Relaxed point defects in Ba4Sn3O10 (I4/mmm)

Each is one defect in a periodic cell, named by the atoms that it adds and removes. Nearby atoms may have rearranged, and its site needn't be the most stable one. Unless it was free, the lattice is the bulk crystal's, which may come from another functional.

O in place of one Sn atom (Ba20O51Sn14, charge -3, atomic moments summing to 0.9 μB), loosely relaxed in r2SCAN:
85
Lattice="8.2862 4.1431 0 4.1431 -8.2862 0 2.0716 2.0716 -14.9147" pbc="T T T"
O 6.212 -6.22 -13.054
O 6.201 -2.06 -12.896
O 10.358 -2.051 -12.909
Ba 8.282 -0.003 -12.895
O 6.205 2.044 -12.909
O 10.362 2.048 -12.898
Ba 12.587 -0.126 -12.752
Ba 3.979 0.118 -12.752
Ba 8.138 -4.297 -12.739
Ba 8.424 4.287 -12.742
O 10.354 -4.145 -10.872
O 8.314 -1.996 -10.869
O 6.209 -0.018 -10.856
O 10.356 0.013 -10.857
O 8.249 1.991 -10.87
O 6.266 -4.003 -10.772
O 4.139 -2.073 -10.785
Sn 10.35 -2.057 -10.815
O 12.319 -2.073 -10.787
Sn 6.204 -2.033 -10.774
Sn 10.359 2.028 -10.777
O 4.245 2.067 -10.787
Sn 6.214 2.054 -10.815
O 10.299 3.997 -10.775
Ba 4.279 -4.272 -8.985
Ba 8.362 -4.055 -9.002
Ba 3.993 0.129 -8.988
Ba 8.203 4.048 -9.001
Ba 8.281 0 -8.882
O 10.259 -2.061 -8.709
O 6.251 -1.939 -8.686
O 10.313 1.935 -8.689
O 6.3 2.06 -8.709
O 5.73 -6.685 -8.379
O 6.677 -5.73 -8.375
O 4.159 -4.169 -6.2
O 8.302 -4.146 -6.2
O 4.112 0.018 -6.202
O 8.29 -0.008 -6.218
O 8.264 4.126 -6.206
Ba 6.204 -2.088 -6.134
Ba 10.378 -2.073 -6.123
Ba 6.184 2.061 -6.124
Ba 10.362 2.072 -6.134
Ba 6.21 -6.22 -5.842
Sn 4.129 -4.138 -4.15
Sn 8.295 -4.133 -4.152
O 4.138 -2.076 -4.158
O 8.295 -2.073 -4.154
Sn 4.15 -0.017 -4.152
O 6.213 -0.014 -4.168
Sn 8.283 -0.009 -4.172
O 10.353 0 -4.153
Sn 8.268 4.116 -4.164
O 4.126 -6.226 -4.094
O 10.354 -4.153 -4.127
O 6.212 -4.136 -4.108
O 2.064 -0.017 -4.094
O 4.149 2.067 -4.097
O 8.274 2.057 -4.144
O 4.132 -4.116 -2.101
O 8.262 -4.139 -2.101
Ba 2.076 -2.084 -2.052
Ba 6.215 -2.078 -2.064
O 4.177 -0.015 -2.103
O 8.28 -0.029 -2.113
O 8.275 4.122 -2.116
Ba 6.213 -6.206 -2.011
Ba 10.344 -2.069 -2.049
Ba 6.206 2.047 -2.048
O 4.138 -6.192 -0.118
O 6.202 -4.139 -0.069
O 10.328 -4.149 -0.119
O 4.153 -2.069 -0.077
O 8.265 -2.085 -0.082
O 2.094 -0.007 -0.126
O 6.22 -0.014 -0.067
O 10.352 -0.008 -0.088
O 8.285 2.035 -0.114
O 4.135 2.066 -0.084
Sn 8.279 4.132 -0.084
Sn 8.273 -4.16 -0.011
Sn 4.124 -4.131 -0.005
Sn 4.153 0.005 -0.011
Sn 8.295 -0.021 -0.01

O in place of one Sn atom (Ba20O51Sn14, charge +1, atomic moments summing to 2.6 μB), loosely relaxed in r2SCAN:
85
Lattice="8.2862 4.1431 0 4.1431 -8.2862 0 2.0716 2.0716 -14.9147" pbc="T T T"
O 10.357 0.027 -14.864
O 12.417 2.084 -14.901
O 6.154 -6.191 -12.945
O 6.212 -2.095 -12.876
O 10.342 -2.084 -12.887
Ba 12.488 -0.054 -12.879
Ba 8.275 0.013 -12.94
O 6.279 2.078 -12.874
Ba 8.302 4.233 -12.875
Ba 8.21 -4.268 -12.82
Ba 4.075 0.145 -12.842
O 10.35 2.236 -12.804
Sn 6.208 -2.006 -10.854
O 10.348 -4.142 -10.79
O 8.268 -2.094 -10.788
Sn 10.276 -2.095 -10.847
O 4.108 -1.926 -10.816
O 6.34 0.002 -10.788
O 10.321 -0.027 -10.849
O 4.305 2.043 -10.79
Sn 10.373 1.964 -10.795
Sn 6.286 2.079 -10.794
O 8.351 2.19 -10.802
O 12.291 -2.074 -10.699
O 6.152 -4.025 -10.637
O 2.07 0.317 -10.478
O 2.136 1.632 -10.136
Ba 8.258 -4.249 -8.954
Ba 4.144 -4.182 -8.896
Ba 4.277 0 -8.852
O 6.188 -2.159 -8.77
O 10.4 -2.066 -8.755
Ba 8.314 0 -8.836
O 10.384 2.056 -8.77
Ba 8.18 4.099 -8.81
O 6.232 -6.491 -8.734
O 6.34 2.038 -8.698
O 4.16 -4.167 -6.23
O 8.264 -4.177 -6.231
O 4.148 0.022 -6.215
O 8.286 -0.012 -6.217
O 8.299 4.161 -6.204
Ba 6.227 -2.101 -6.057
Ba 10.352 -2.085 -6.056
Ba 10.361 2.089 -6.081
Ba 6.21 -6.232 -5.991
Ba 6.226 2.071 -6.048
Sn 4.137 -4.141 -4.154
Sn 8.283 -4.143 -4.155
O 4.146 -2.071 -4.157
Sn 8.285 0.002 -4.151
O 10.357 0.002 -4.155
O 4.145 -6.212 -4.128
O 6.209 -4.15 -4.133
O 10.352 -4.138 -4.136
O 8.28 -2.074 -4.147
O 2.074 0.009 -4.127
Sn 4.148 -0.003 -4.145
O 6.214 -0.001 -4.128
O 4.127 2.072 -4.115
O 8.292 2.073 -4.128
Sn 8.282 4.142 -4.149
O 4.121 -4.114 -2.087
O 8.271 -4.114 -2.083
Ba 2.072 -2.065 -2.056
Ba 6.212 -2.062 -2.066
Ba 10.34 -2.055 -2.062
O 4.144 -0.004 -2.076
O 8.298 -0.014 -2.08
Ba 6.205 2.071 -2.057
O 8.277 4.153 -2.09
Ba 6.209 -6.199 -2.038
O 4.126 -6.181 -0.05
Sn 12.4 -4.121 -0.052
O 8.279 -6.209 -0.021
Sn 4.125 -4.123 -0.021
O 6.196 -4.114 -0.023
Sn 8.257 -4.138 -0.022
O 10.316 -4.124 -0.044
O 4.128 -2.054 0
O 2.069 0.018 -0.005
Sn 4.155 0.017 -0.014
O 6.232 0.009 -0.014
Sn 8.295 0.022 -0.005
O 8.279 2.079 -0.045

Ba in place of one O atom (Ba21O49Sn15, charge +2), loosely relaxed in r2SCAN:
85
Lattice="8.2862 4.1431 0 4.1431 -8.2862 0 2.0716 2.0716 -14.9147" pbc="T T T"
Sn 6.227 -6.203 -14.895
O 6.231 -4.143 -14.898
Sn 10.381 -2.077 -14.898
O 4.146 2.077 -14.908
Ba 8.285 -4.163 -12.881
O 6.26 -2.045 -12.92
Ba 4.13 0.023 -12.917
Ba 8.316 -0.011 -12.941
Ba 12.478 0 -12.913
O 6.228 2.064 -12.911
O 10.376 2.054 -12.931
Ba 8.309 4.15 -12.916
O 6.139 -6.202 -12.78
O 10.466 -2.08 -12.842
Sn 6.284 -2.022 -10.887
O 4.17 -1.946 -10.923
O 6.244 -0.002 -10.869
O 8.288 1.94 -10.924
Sn 6.203 2.034 -10.877
Sn 10.371 2.057 -10.915
O 10.295 4.084 -10.862
O 10.396 -4.168 -10.809
O 6.225 -4.057 -10.83
O 8.343 -2.064 -10.849
Sn 10.385 -2.075 -10.77
O 10.43 0.006 -10.83
O 4.183 2.064 -10.843
Sn 6.204 -6.218 -10.645
O 12.376 -2.068 -10.422
Ba 4.174 -3.629 -9.054
Ba 8.273 3.626 -9.043
Ba 8.349 -4.1 -8.923
Ba 8.29 -0.06 -8.891
Ba 4.237 0.015 -8.934
O 6.247 -1.99 -8.781
O 6.221 2.001 -8.773
O 10.372 2.065 -8.805
O 10.187 -2.086 -8.64
Ba 12.427 -2.07 -7.53
O 4.181 -4.01 -6.288
O 8.324 4.015 -6.281
O 4.204 0.005 -6.173
O 8.247 0.016 -6.161
O 8.288 -4.159 -6.136
Ba 6.185 -2.054 -6.053
Ba 10.375 2.073 -6.057
Ba 6.284 2.061 -6.05
Ba 9.91 -2.06 -5.892
Ba 6.661 -6.23 -5.848
O 4.157 -6.215 -4.505
Sn 4.153 -4.17 -4.184
Sn 8.308 4.172 -4.171
O 6.23 -4.21 -4.114
O 10.374 -4.089 -4.123
O 4.161 -2.105 -4.113
O 2.109 0.028 -4.142
Sn 4.195 -0.049 -4.088
O 6.228 0.003 -4.08
O 10.357 -0.017 -4.148
Sn 8.268 0.053 -4.091
O 8.305 2.109 -4.106
Sn 8.303 -4.142 -4.039
O 8.191 -2.063 -4.032
O 4.256 2.062 -4.034
O 4.156 -4.252 -2.121
O 4.13 -0.019 -2.062
O 8.318 0.031 -2.07
O 8.317 4.243 -2.1
Ba 6.237 -6.23 -1.991
O 8.309 -4.147 -2.032
Ba 2.081 -2.062 -2.046
Ba 6.225 -2.089 -2.027
Ba 10.372 -2.069 -2.009
Ba 6.245 2.095 -2.021
O 4.157 -2.08 -0.068
O 6.24 -4.151 -0.019
O 2.092 -4.147 -0.036
Sn 4.162 -4.143 -0.044
O 10.383 -4.142 -0.028
O 8.313 -2.077 -0.032
Sn 4.162 -0.006 -0.021
O 6.234 0.007 -0.04
Sn 8.305 0.002 -0.035
O 4.155 2.069 -0.019
O 8.307 2.091 -0.025

Ba in place of one O atom (Ba21O49Sn15, charge +4), loosely relaxed in r2SCAN:
85
Lattice="8.2862 4.1431 0 4.1431 -8.2862 0 2.0716 2.0716 -14.9147" pbc="T T T"
O 8.327 -2.079 -14.879
Sn 10.397 -2.066 -14.905
O 10.382 0.01 -14.889
O 8.286 2.072 -14.891
O 6.226 4.14 -14.91
Ba 4.169 -0.024 -12.982
Ba 12.439 0.058 -12.989
Ba 8.268 4.095 -12.987
O 6.127 -6.216 -12.948
Ba 8.326 -4.113 -12.94
O 6.253 -2.133 -12.892
Ba 8.316 -0.016 -12.928
O 6.109 2.087 -12.877
O 10.382 2.148 -12.908
O 10.554 -2.091 -12.813
Sn 6.185 -6.209 -11.004
O 8.351 -2.08 -10.85
O 4.168 -1.954 -10.922
Sn 6.286 -2.049 -10.883
O 6.215 0 -10.886
Sn 6.166 2.034 -10.868
O 8.289 1.963 -10.942
Sn 10.366 2.088 -10.912
O 10.412 -4.156 -10.793
Sn 10.437 -2.066 -10.772
O 10.468 -0.003 -10.842
O 6.217 -4.183 -10.68
O 10.333 4.206 -10.693
O 4.039 2.09 -10.626
O 12.566 -2.068 -10.239
Ba 4.122 -3.614 -9.012
Ba 8.237 3.593 -8.998
Ba 8.378 -4.048 -8.884
Ba 8.299 -0.054 -8.903
Ba 4.274 -0.023 -8.894
O 6.243 -2 -8.812
O 6.193 1.994 -8.801
O 10.357 2.08 -8.836
O 10.24 -2.08 -8.687
Ba 12.426 -2.078 -7.466
O 4.18 -4.016 -6.291
O 8.329 4.006 -6.288
O 4.196 0.009 -6.175
O 8.245 0.015 -6.171
O 8.282 -4.159 -6.144
Ba 6.179 -2.058 -6.034
Ba 6.271 2.051 -6.034
Ba 10.372 2.065 -6.042
Ba 9.9 -2.048 -5.891
Ba 6.689 -6.231 -5.803
O 4.158 -6.215 -4.543
Sn 4.156 -4.175 -4.181
Sn 8.305 4.174 -4.187
O 6.233 -4.218 -4.117
O 10.37 -4.086 -4.138
O 4.161 -2.113 -4.121
Sn 4.196 -0.061 -4.082
O 2.111 0.033 -4.14
O 6.226 0.002 -4.095
O 10.357 -0.024 -4.145
Sn 8.264 0.054 -4.092
O 8.305 2.11 -4.107
Sn 8.306 -4.138 -4.035
O 8.187 -2.062 -4.049
O 4.253 2.06 -4.016
O 4.167 -4.238 -2.116
Ba 2.09 -2.078 -2.068
O 4.155 -0.039 -2.055
O 8.294 0.005 -2.068
O 8.314 4.267 -2.142
Ba 6.254 -6.221 -2.003
O 8.29 -4.128 -2.028
Ba 6.225 -2.09 -2.025
Ba 10.361 -2.053 -2.033
Ba 6.23 2.084 -2.041
Sn 4.172 -4.157 -0.05
O 10.379 -4.134 -0.065
O 8.296 2.088 -0.065
Sn 8.297 4.153 -0.098
O 4.17 -6.215 -0.007
O 2.091 -4.141 -0.021
O 4.161 -2.094 -0.006
O 2.072 -0.006 -0.023
Sn 4.144 -0.016 -0.025
Sn 8.293 0.013 -0.044

Ba in place of one O atom (Ba21O49Sn15, charge +3, atomic moments summing to 0.5 μB), relaxed in r2SCAN:
85
Lattice="8.2862 4.1431 0 4.1431 -8.2862 0 2.0716 2.0716 -14.9147" pbc="T T T"
O 6.236 -4.144 -14.909
O 8.32 -2.08 -14.903
Sn 10.39 -2.07 -14.899
O 10.384 0.004 -14.91
Ba 4.152 -0.003 -12.954
Ba 12.454 0.031 -12.954
Ba 8.286 4.122 -12.953
O 6.131 -6.209 -12.866
Ba 8.308 -4.135 -12.915
O 6.254 -2.094 -12.903
Ba 8.315 -0.015 -12.93
O 6.168 2.074 -12.894
O 10.379 2.11 -12.915
O 10.507 -2.087 -12.824
Sn 6.191 -6.211 -10.855
O 4.166 -1.952 -10.921
Sn 6.282 -2.038 -10.881
O 6.225 -0.001 -10.879
Sn 6.18 2.034 -10.873
O 8.288 1.956 -10.933
Sn 10.366 2.075 -10.91
O 10.401 -4.164 -10.805
O 6.215 -4.129 -10.761
O 8.344 -2.078 -10.848
Sn 10.414 -2.072 -10.766
O 10.445 0.001 -10.838
O 4.108 2.079 -10.757
O 10.313 4.152 -10.778
O 12.467 -2.067 -10.354
Ba 4.143 -3.624 -9.024
Ba 8.244 3.613 -9.017
Ba 8.357 -4.083 -8.898
Ba 8.29 -0.062 -8.897
Ba 4.239 0.005 -8.91
O 6.242 -2.002 -8.798
O 6.198 1.996 -8.791
O 10.358 2.073 -8.822
O 10.225 -2.083 -8.665
Ba 12.451 -2.07 -7.498
O 4.178 -4.009 -6.287
O 8.325 4.009 -6.286
O 4.205 0.005 -6.171
O 8.249 0.016 -6.167
O 8.29 -4.157 -6.136
Ba 6.185 -2.056 -6.042
Ba 6.281 2.056 -6.04
Ba 10.375 2.07 -6.047
Ba 9.908 -2.056 -5.895
Ba 6.679 -6.228 -5.824
O 4.161 -6.214 -4.521
Sn 4.156 -4.171 -4.183
Sn 8.308 4.172 -4.183
O 6.234 -4.209 -4.111
O 10.375 -4.086 -4.126
O 4.163 -2.108 -4.111
Sn 4.198 -0.055 -4.085
O 2.112 0.026 -4.139
O 6.23 0.002 -4.084
O 10.359 -0.021 -4.144
Sn 8.269 0.052 -4.092
O 8.306 2.108 -4.104
Sn 8.308 -4.137 -4.036
O 8.193 -2.061 -4.037
O 4.26 2.063 -4.02
O 4.163 -4.247 -2.116
Ba 2.087 -2.071 -2.06
O 4.144 -0.029 -2.057
O 8.307 0.017 -2.066
O 8.317 4.254 -2.124
Ba 6.246 -6.224 -2
O 8.3 -4.135 -2.027
Ba 6.226 -2.09 -2.027
Ba 10.368 -2.061 -2.024
Ba 6.24 2.089 -2.033
Sn 4.155 -8.275 -0.045
Sn 4.168 -4.152 -0.046
O 2.092 -4.145 -0.025
O 10.382 -4.138 -0.046
O 4.158 -2.089 -0.034
O 2.072 0 -0.009
Sn 4.152 -0.011 -0.023
O 6.224 0.004 -0.002
Sn 8.299 0.009 -0.037
O 4.156 2.069 -0.005
O 8.303 2.091 -0.045

Ba in place of one Sn atom (Ba21O50Sn14, charge -2), relaxed in r2SCAN:
85
Lattice="8.2862 4.1431 0 4.1431 -8.2862 0 2.0716 2.0716 -14.9147" pbc="T T T"
Ba 6.214 -6.213 -14.913
O 6.282 0.013 -14.909
O 8.299 2.009 -14.907
O 10.3 3.868 -14.91
Ba 4.117 0.02 -12.854
Ba 12.453 -0.021 -12.851
Ba 8.307 4.168 -12.854
Ba 8.264 -4.165 -12.849
O 10.287 -2.082 -12.789
O 6.201 -2.006 -12.789
Ba 8.285 0 -12.819
O 10.373 1.995 -12.789
O 6.272 2.085 -12.79
O 6.218 -6.21 -12.534
O 10.355 -4.143 -10.767
O 4.142 -2.075 -10.76
O 6.211 0.012 -10.751
O 8.296 2.069 -10.76
O 6.213 -4.11 -10.67
Sn 6.207 -2.057 -10.74
O 8.272 -2.071 -10.75
Sn 10.343 -2.077 -10.743
O 12.397 -2.074 -10.68
O 10.357 -0.013 -10.747
O 4.174 2.076 -10.67
Sn 6.225 2.077 -10.743
Sn 10.362 2.056 -10.744
O 10.364 4.11 -10.684
Sn 6.217 -6.214 -10.61
Ba 8.265 4.118 -8.864
Ba 4.119 -4.124 -8.835
Ba 8.305 -4.117 -8.834
Ba 4.164 -0.022 -8.835
Ba 8.284 0.001 -8.841
O 10.308 -2.084 -8.678
O 6.203 -2.02 -8.676
O 10.364 2.024 -8.679
O 6.264 2.081 -8.679
O 6.212 -6.217 -8.608
O 8.289 4.147 -6.306
O 8.234 -4.152 -6.238
O 4.133 -4.097 -6.237
O 8.297 -0.051 -6.241
O 4.186 0.013 -6.238
Ba 6.233 -6.19 -6.051
Ba 6.215 -2.072 -6.075
Ba 10.334 -2.048 -6.081
Ba 6.193 2.046 -6.082
Ba 10.38 2.054 -6.08
Sn 8.281 4.143 -4.303
O 4.134 -6.181 -4.229
Sn 4.136 -4.126 -4.172
O 6.202 -4.14 -4.158
Sn 8.273 -4.148 -4.174
O 10.324 -4.147 -4.248
O 4.142 -2.057 -4.17
O 8.288 -2.083 -4.165
O 2.101 0.003 -4.228
Sn 4.157 0.006 -4.173
O 6.227 -0.002 -4.173
Sn 8.291 -0.014 -4.176
O 10.356 0.003 -4.156
O 8.286 2.039 -4.246
O 4.144 2.072 -4.15
O 8.273 4.136 -2.378
Ba 6.192 -6.239 -2.063
O 8.219 -4.157 -2.128
O 4.128 -4.063 -2.127
Ba 6.214 -2.071 -2.098
Ba 10.381 -2.092 -2.064
Ba 2.044 -2.049 -2.064
O 8.295 -0.066 -2.128
O 4.222 0.012 -2.128
Ba 6.236 2.097 -2.067
O 8.279 -6.215 0.001
O 4.205 -5.937 -0.01
Sn 8.169 -4.161 -0.002
O 2.071 -4.144 -0.001
O 6.201 -4.075 -0.001
O 10.082 -4.081 0
Sn 4.124 -4.026 -0.001
O 8.223 -2.083 -0.005
O 2.346 -0.074 -0.018
Sn 8.304 -0.116 -0.001
Sn 4.258 0.018 -0.001

Ba in place of one Sn atom (Ba21O50Sn14, charge -1, atomic moments summing to 0.9 μB), loosely relaxed in r2SCAN:
85
Lattice="8.2862 4.1431 0 4.1431 -8.2862 0 2.0716 2.0716 -14.9147" pbc="T T T"
O 12.15 -2.081 -14.911
O 6.257 0.024 -14.91
O 8.321 2.032 -14.908
O 10.365 3.897 -14.905
Ba 8.267 -4.166 -12.82
O 10.28 -2.087 -12.8
O 6.203 -2.019 -12.808
Ba 4.129 0.026 -12.828
Ba 8.284 0 -12.805
Ba 12.443 -0.027 -12.826
O 10.371 2.004 -12.809
O 6.279 2.09 -12.799
Ba 8.305 4.167 -12.825
O 6.22 -6.207 -12.542
O 10.355 -4.142 -10.777
O 4.142 -2.075 -10.777
O 8.27 -2.071 -10.759
O 6.21 0.008 -10.771
O 10.359 -0.009 -10.768
O 8.298 2.07 -10.77
O 6.212 -4.112 -10.686
Sn 6.207 -2.059 -10.742
Sn 10.34 -2.075 -10.743
O 12.397 -2.074 -10.694
O 4.175 2.077 -10.682
Sn 6.227 2.075 -10.742
Sn 10.363 2.058 -10.747
O 10.364 4.112 -10.703
Sn 6.218 -6.214 -10.61
Ba 8.266 4.118 -8.858
Ba 4.119 -4.125 -8.832
Ba 8.305 -4.115 -8.828
Ba 4.166 -0.023 -8.831
Ba 8.283 0.001 -8.84
O 10.309 -2.077 -8.684
O 6.2 -2.025 -8.681
O 10.368 2.028 -8.687
O 6.264 2.077 -8.684
O 6.213 -6.218 -8.613
O 8.288 4.147 -6.301
O 4.13 -4.1 -6.229
O 8.235 -4.147 -6.232
O 4.187 0.006 -6.232
O 8.3 -0.045 -6.234
Ba 6.233 -6.189 -6.057
Ba 6.216 -2.072 -6.076
Ba 10.333 -2.047 -6.084
Ba 6.193 2.045 -6.087
Ba 10.38 2.055 -6.084
Sn 8.281 4.143 -4.304
O 4.134 -6.183 -4.212
Sn 4.136 -4.129 -4.169
Sn 8.271 -4.146 -4.174
O 10.324 -4.147 -4.235
O 2.102 0.004 -4.217
Sn 4.159 0.004 -4.173
O 6.229 -0.001 -4.161
Sn 8.292 -0.012 -4.174
O 8.287 2.041 -4.229
O 6.2 -4.141 -4.148
O 4.14 -2.061 -4.149
O 8.289 -2.08 -4.145
O 10.356 0.003 -4.137
O 4.144 2.072 -4.14
O 8.275 4.136 -2.372
Ba 6.194 -6.238 -2.092
O 8.216 -4.161 -2.118
O 4.13 -4.073 -2.108
Ba 6.214 -2.071 -2.112
Ba 10.37 -2.097 -2.089
Ba 2.055 -2.043 -2.089
O 8.293 -0.054 -2.108
O 4.225 0.017 -2.117
Ba 6.233 2.096 -2.096
Ba 4.142 -8.284 0.001
O 8.275 -6.215 0
O 4.139 -5.967 -0.019
Sn 8.153 -4.158 -0.002
O 2.071 -4.142 -0.002
O 6.177 -4.096 -0.004
Sn 4.121 -4.025 -0.001
O 8.248 -2.095 -0.005
Sn 8.307 -0.116 -0.001
O 2.348 -0.009 -0.014
Sn 4.274 0.015 0

Sn in place of one O atom (Ba20O49Sn16, charge +2), loosely relaxed in r2SCAN:
85
Lattice="8.2862 4.1431 0 4.1431 -8.2862 0 2.0716 2.0716 -14.9147" pbc="T T T"
O 6.262 -4.119 -14.879
O 4.154 -2.072 -14.905
O 8.339 -2.034 -14.897
O 4.164 2.106 -14.866
O 10.38 0.039 -14.843
O 6.062 -6.301 -12.967
Ba 8.405 -4.011 -12.976
Ba 4.194 -0.027 -12.98
O 6.227 -1.982 -12.9
Ba 8.335 0.017 -12.894
Ba 12.402 0.075 -12.908
O 6.365 2.083 -12.914
Ba 8.294 4.146 -12.895
O 10.495 -2.082 -12.817
O 10.345 2.211 -12.812
O 4.245 2.092 -11.168
Sn 6.436 -5.986 -11.108
O 6.223 -4.011 -10.968
Sn 6.234 -2.009 -10.854
Sn 6.221 2.045 -10.889
O 10.417 -4.167 -10.759
O 8.32 -2.067 -10.846
O 4.115 -1.976 -10.807
O 6.226 0.007 -10.835
O 10.403 0.006 -10.8
O 8.267 1.969 -10.753
Sn 10.398 -2.082 -10.738
Sn 10.323 2.093 -10.749
O 12.481 -1.997 -10.525
O 10.209 4.207 -10.437
Sn 5.456 -6.747 -8.899
Ba 8.319 -4.05 -8.864
Ba 8.31 -0.124 -8.851
Ba 4.016 -3.873 -8.798
O 6.219 -2.09 -8.772
Ba 4.297 -0.106 -8.813
O 5.887 1.947 -8.802
O 10.25 -2.109 -8.691
O 10.3 1.99 -8.678
Ba 7.843 3.407 -8.539
O 8.29 -4.177 -6.204
O 4.198 -4.124 -6.193
O 4.148 0.008 -6.173
O 8.262 0.057 -6.209
Ba 10.427 -2.067 -6.051
O 8.254 4.065 -6.131
Ba 6.246 -2.086 -6.027
Ba 10.356 2.091 -5.994
Ba 6.134 2.01 -5.937
Ba 6.236 -6.207 -5.816
O 8.311 -2.059 -4.161
O 4.164 -6.208 -4.105
Sn 4.156 -4.133 -4.126
O 6.236 -4.126 -4.082
Sn 8.312 -4.117 -4.124
O 10.362 -4.141 -4.085
O 4.164 -2.074 -4.095
O 2.084 0.001 -4.086
Sn 4.153 -0.02 -4.104
O 6.222 -0.012 -4.095
Sn 8.306 0.004 -4.141
O 10.378 0.013 -4.133
O 4.164 2.075 -4.061
O 8.28 2.063 -4.051
Sn 8.284 4.133 -4.112
O 4.158 -4.15 -2.062
O 8.29 -4.084 -2.063
Ba 2.087 -2.072 -2.059
Ba 10.374 -2.042 -2.066
O 4.145 0.019 -2.058
O 8.323 -0.04 -2.073
O 8.332 4.188 -2.083
Ba 6.247 -6.188 -2.03
Ba 6.246 -2.062 -2.045
Ba 6.227 2.08 -2.04
Sn 4.167 -8.256 -0.075
O 10.388 -4.101 -0.067
O 8.322 2.096 -0.056
O 8.323 -6.181 -0.002
Sn 4.174 -4.124 -0.026
Sn 8.344 -4.1 -0.016
O 4.154 -2.057 -0.037
Sn 4.173 0.012 -0.029
O 6.247 0.027 -0.036
Sn 8.298 0.036 -0.021

Sn in place of one O atom (Ba20O49Sn16, charge +4), loosely relaxed in r2SCAN:
85
Lattice="8.2862 4.1431 0 4.1431 -8.2862 0 2.0716 2.0716 -14.9147" pbc="T T T"
O 4.163 -2.07 -14.907
O 8.317 -2.086 -14.905
O 6.231 -0.013 -14.853
O 8.284 2.067 -14.91
O 10.367 4.148 -14.909
O 6.224 -6.168 -12.951
Ba 4.17 -0.022 -12.958
Ba 12.44 0.035 -12.974
Ba 8.27 4.115 -12.975
Ba 8.336 -4.12 -12.936
O 6.307 -2.166 -12.855
O 10.439 -2.084 -12.85
Ba 8.321 -0.008 -12.921
O 6.12 2.113 -12.863
O 10.371 2.1 -12.898
Sn 6.206 -6.204 -10.999
O 4.173 -1.976 -10.925
O 6.235 -0.008 -10.876
Sn 6.176 2.032 -10.852
O 8.291 1.985 -10.935
Sn 10.369 2.088 -10.9
O 10.381 -4.143 -10.764
Sn 6.296 -2.055 -10.842
Sn 10.457 -2.067 -10.807
O 10.426 -0.012 -10.798
O 6.254 -4.184 -10.656
O 8.394 -2.076 -10.683
O 10.349 4.206 -10.729
O 12.507 -2.06 -10.644
O 4.058 2.082 -10.607
Ba 4.118 -3.686 -9.04
Ba 8.242 3.682 -9.035
Ba 4.231 -0.023 -8.884
Ba 8.305 -0.018 -8.879
Ba 8.382 -4.084 -8.847
O 6.223 -2.003 -8.78
O 6.222 1.992 -8.788
O 10.357 2.093 -8.822
O 10.628 -2.091 -8.557
Sn 12.517 -2.072 -7.575
O 4.051 -4.501 -6.324
O 8.214 4.5 -6.322
O 4.186 0.039 -6.187
O 8.243 -0.018 -6.189
O 8.278 -4.165 -6.141
Ba 6.197 2.057 -6.052
Ba 10.359 2.056 -6.072
Ba 6.247 -2.056 -6.049
Ba 10.045 -2.061 -5.862
Ba 6.547 -6.223 -5.751
O 4.148 -2.149 -4.32
O 8.283 2.146 -4.309
O 2.074 -0.035 -4.178
Sn 4.137 -4.193 -4.114
O 6.203 -4.155 -4.142
Sn 8.295 -4.135 -4.054
O 10.367 -4.117 -4.122
Sn 4.178 -0.064 -4.112
O 6.218 -0.005 -4.112
O 10.353 0.024 -4.147
Sn 8.26 0.054 -4.119
Sn 8.28 4.194 -4.129
O 4.175 -6.213 -4.04
O 8.214 -2.055 -4.039
O 4.229 2.055 -3.999
O 4.155 -4.076 -2.071
Ba 2.08 -2.076 -2.052
O 4.136 -0.12 -2.085
O 8.303 0.087 -2.088
O 8.303 4.088 -2.1
Ba 6.234 -6.222 -1.999
O 8.28 -4.131 -2.044
Ba 6.23 -2.084 -2.028
Ba 10.361 -2.052 -2.014
Ba 6.216 2.08 -2.039
O 4.158 -6.211 -0.062
Sn 8.301 4.142 -0.076
Sn 4.171 -4.145 -0.022
Sn 8.31 -4.138 -0.007
O 10.372 -4.131 -0.032
O 8.302 -2.054 -0.013
O 2.083 0.007 -0.038
Sn 4.146 -0.018 -0.026
Sn 8.292 0.016 -0.04
O 4.168 2.06 -0.027
